Relaxed crystal structures

CaMgO2 (Pmmn), relaxed in r2SCAN:
{"group": "Pmmn", "origin": 2, "cell": {"a": 3.148, "b": 4.598, "c": 6.398}, "sites": [["Ca", "2a", 0.25, 0.25, 0.1347], ["Mg", "2a", 0.25, 0.25, 0.6162], ["O", "2b", 0.25, 0.75, 0.147], ["O", "2b", 0.25, 0.75, 0.6022]]}

CaMg3O4 (Cmmm), relaxed in r2SCAN:
{"group": "Cmmm", "cell": {"a": 6.194, "b": 8.747, "c": 3.089}, "sites": [["Ca", "2a", 0, 0, 0], ["Mg", "2b", 0.5, 0, 0], ["Mg", "4f", 0.25, 0.25, 0.5], ["O", "4h", 0.268, 0, 0.5], ["O", "4i", 0, 0.2588, 0]]}
